Relaxed point defects in Na2ZnO2 (P21/c)

Each is one defect in a periodic cell, named by the atoms that it adds and removes. Nearby atoms may have rearranged, and its site needn't be the most stable one. Unless it was free, the lattice is the bulk crystal's, which may come from another functional.

One interstitial H atom (HNa32O32Zn16, charge +1), loosely relaxed in r2SCAN:
81
Lattice="7.2103 -5.9504 5.6308 7.2103 5.9504 5.6308 -0.9796 0 11.2979" pbc="T T T"
Na 2.323 -0.925 2.465
Zn 4.559 3.613 3.623
Zn 4.645 -2.348 3.672
O 2.954 2.285 3.908
O 0.823 -0.242 4.25
O 4.051 -0.689 4.54
Zn 2.422 0.634 4.823
Na 6.723 -1.077 5.358
Na 7.014 4.394 5.595
Na 4.674 2.081 6.03
Na 4.676 -3.829 6.058
H 7.737 -2.876 6.225
Zn 4.297 -0.615 6.532
O 2.77 0.721 6.775
O 8.176 -2.753 7.077
O 5.93 0.269 7.059
O 8.281 3.188 7.072
O 3.668 -2.252 7.339
Na 1.778 -0.903 8.069
Na 9.545 -0.843 8.115
Na 6.712 -1.456 8.433
Na 6.791 4.404 8.43
Na 7.172 -4.475 8.54
Na 7.19 1.56 8.517
Na 4.439 0.905 8.874
Zn 4.105 3.633 9.247
Zn 4.101 -2.333 9.281
O 2.549 2.259 9.609
O 10.325 2.265 9.607
O 5.729 -3.18 9.833
O 0.29 -0.269 9.86
O 8.012 -0.194 9.873
O 5.701 2.778 9.855
O 11.149 -0.715 10.119
O 3.454 -0.715 10.156
Zn 1.896 0.622 10.423
Zn 9.615 0.664 10.48
Na 9.26 -2.083 10.921
Na 9.292 3.844 10.914
Na 6.527 -1.439 11.235
Na 6.543 4.501 11.234
Na 6.948 -4.513 11.325
Na 6.921 1.441 11.32
Na 4.209 -3.863 11.65
Na 4.179 2.095 11.621
Zn 3.858 -0.657 12.097
Zn 11.555 -0.654 12.071
O 2.238 0.662 12.391
O 10.04 0.727 12.418
O 7.734 -2.763 12.707
O 5.449 0.228 12.68
O 13.172 0.165 12.685
O 7.74 3.167 12.701
O 10.882 -2.264 12.938
O 3.284 -2.278 13.021
Zn 9.348 -3.611 13.29
Zn 9.347 2.325 13.301
Na 9.041 -0.859 13.712
Na 6.307 -1.526 14.024
Na 6.262 4.397 14.042
Na 6.692 -4.407 14.126
Na 6.679 1.544 14.14
Na 3.98 0.88 14.481
Na 11.629 0.874 14.457
O 9.779 2.267 15.246
O 7.496 -0.176 15.533
O 5.18 2.738 15.5
O 5.32 -3.135 15.653
O 10.631 -0.717 15.76
Zn 9.114 0.671 16.12
Na 8.792 -2.041 16.458
Na 8.794 3.861 16.542
Na 6.31 -4.843 16.832
Na 6.487 1.502 17.007
Zn 11.062 -0.651 17.699
O 9.534 0.714 18.068
O 12.665 0.195 18.309
O 10.341 -2.262 18.579
Zn 8.957 -3.679 18.901
Zn 8.915 2.337 18.952
Na 11.129 0.863 20.079

One interstitial H atom (HNa32O32Zn16, charge -1), relaxed in r2SCAN:
81
Lattice="7.2103 -5.9504 5.6308 7.2103 5.9504 5.6308 -0.9796 0 11.2979" pbc="T T T"
Na 2.295 -0.861 2.442
Zn 4.514 -2.315 3.611
Zn 4.584 3.616 3.607
O 3.073 2.255 3.972
O 0.783 -0.205 4.278
O 3.904 -0.706 4.506
Zn 2.392 0.658 4.856
Na 7.121 -1.529 5.627
Na 7.042 4.488 5.567
Na 7.26 -4.417 5.807
Na 4.583 -3.842 5.987
Na 4.676 2.088 6.012
Zn 4.359 -0.652 6.447
O 2.815 0.712 6.79
O 5.979 0.197 7.027
O 8.219 3.178 7.044
O 8.17 -2.729 7.3
O 3.717 -2.27 7.345
Na 9.488 -0.897 8.109
Na 1.95 -0.835 8.249
Na 6.816 4.434 8.41
Na 6.718 -1.509 8.501
Na 7.216 1.546 8.507
Na 7.167 -4.414 8.594
Na 4.509 0.821 8.857
Zn 4.216 3.633 9.226
Zn 4.147 -2.374 9.303
O 2.882 2.187 9.571
O 10.162 2.267 9.588
O 5.838 2.822 9.85
O 5.72 -3.258 9.939
O 0.342 -0.383 9.87
O 7.948 -0.216 9.943
O 3.548 -0.762 10.134
O 11.117 -0.713 10.111
Zn 9.564 0.642 10.485
Zn 1.584 0.976 10.511
Na 9.263 -2.124 10.922
Na 9.232 3.876 10.935
Na 6.497 -1.474 11.303
Na 6.914 1.433 11.342
Na 6.535 4.516 11.259
Na 6.954 -4.536 11.414
Na 4.146 2.067 11.586
Na 4.177 -3.855 11.682
Zn 3.813 -0.611 12.048
Zn 11.563 -0.633 12.052
O 2.269 0.728 12.404
O 10.016 0.727 12.422
O 7.789 -2.786 12.746
O 5.445 0.177 12.721
O 13.155 0.203 12.699
O 7.742 3.143 12.702
O 10.923 -2.238 12.923
O 3.155 -2.242 12.964
Zn 9.359 2.348 13.319
Zn 9.4 -3.628 13.368
Na 9.045 -0.881 13.719
Na 6.319 4.377 14.048
Na 6.296 -1.604 14.138
Na 6.682 1.5 14.153
Na 6.657 -4.466 14.262
Na 3.926 0.869 14.466
Na 11.654 0.861 14.463
O 9.785 2.247 15.256
O 5.077 -3.206 15.54
O 7.527 -0.21 15.543
O 5.207 2.749 15.492
O 10.698 -0.722 15.779
H 7.745 -3.652 15.965
Zn 9.135 0.64 16.127
Na 8.928 -2.109 16.512
Na 8.839 3.94 16.543
Na 6.437 1.435 16.961
Zn 11.075 -0.654 17.739
O 9.526 0.699 18.085
O 12.665 0.203 18.355
O 10.393 -2.277 18.58
Zn 8.829 -3.628 18.947
Zn 8.851 2.335 18.913
Na 11.098 0.89 20.116

One interstitial H atom (HNa32O32Zn16, atomic moments summing to 0.7 μB), relaxed in r2SCAN:
81
Lattice="7.2103 -5.9504 5.6308 7.2103 5.9504 5.6308 -0.9796 0 11.2979" pbc="T T T"
Na 2.311 -0.867 2.467
Zn 4.573 -2.321 3.627
Zn 4.581 3.617 3.63
O 3.05 2.262 3.981
O 0.778 -0.195 4.28
O 3.917 -0.713 4.511
Zn 2.389 0.655 4.861
Na 7.044 -1.469 5.621
Na 6.995 4.47 5.604
Na 7.351 -4.497 5.742
Na 4.637 -3.84 6.005
Na 4.674 2.088 6.013
Zn 4.347 -0.65 6.456
O 2.809 0.714 6.807
O 5.957 0.205 7.043
O 8.212 -2.752 7.15
O 8.228 3.176 7.073
O 3.686 -2.257 7.348
Na 1.822 -0.884 8.125
Na 9.507 -0.882 8.11
Na 6.803 4.437 8.432
Na 7.163 -4.409 8.547
Na 6.747 -1.519 8.453
Na 7.18 1.537 8.506
Na 4.457 0.86 8.848
Zn 4.077 -2.309 9.306
Zn 4.173 3.671 9.256
O 2.733 2.256 9.606
O 10.239 2.265 9.605
O 5.689 -3.159 9.899
O 0.286 -0.333 9.907
O 7.982 -0.206 9.912
O 5.751 2.789 9.861
O 11.135 -0.716 10.14
O 3.377 -0.689 10.156
Zn 1.831 0.68 10.5
Zn 9.591 0.651 10.485
Na 9.276 -2.101 10.923
Na 9.257 3.86 10.918
Na 6.541 -1.449 11.283
Na 6.929 1.442 11.332
Na 6.53 4.517 11.253
Na 6.928 -4.5 11.36
Na 4.175 -3.856 11.674
Na 4.184 2.096 11.653
Zn 3.841 -0.642 12.097
Zn 11.556 -0.632 12.085
O 2.312 0.719 12.448
O 10.014 0.722 12.431
O 7.766 -2.779 12.743
O 5.465 0.189 12.686
O 13.159 0.207 12.698
O 7.74 3.171 12.71
O 3.183 -2.259 12.978
O 10.913 -2.252 12.956
Zn 9.387 -3.615 13.311
Zn 9.351 2.333 13.31
Na 9.038 -0.873 13.749
Na 6.296 -1.565 14.099
Na 6.263 4.377 14.056
Na 6.661 -4.46 14.191
Na 6.688 1.508 14.158
Na 3.931 0.876 14.486
Na 11.641 0.903 14.469
O 9.766 2.265 15.256
O 5.181 -3.192 15.527
O 5.208 2.746 15.502
O 7.514 -0.216 15.552
O 10.676 -0.699 15.786
H 8.033 -3.893 15.867
Zn 9.117 0.656 16.132
Na 8.846 -2.069 16.598
Na 8.769 3.849 16.569
Na 6.435 1.433 16.975
Zn 11.07 -0.644 17.743
O 9.523 0.706 18.083
O 12.676 0.206 18.33
O 10.398 -2.261 18.604
Zn 8.85 -3.63 18.96
Zn 8.86 2.325 18.95
Na 11.13 0.88 20.128
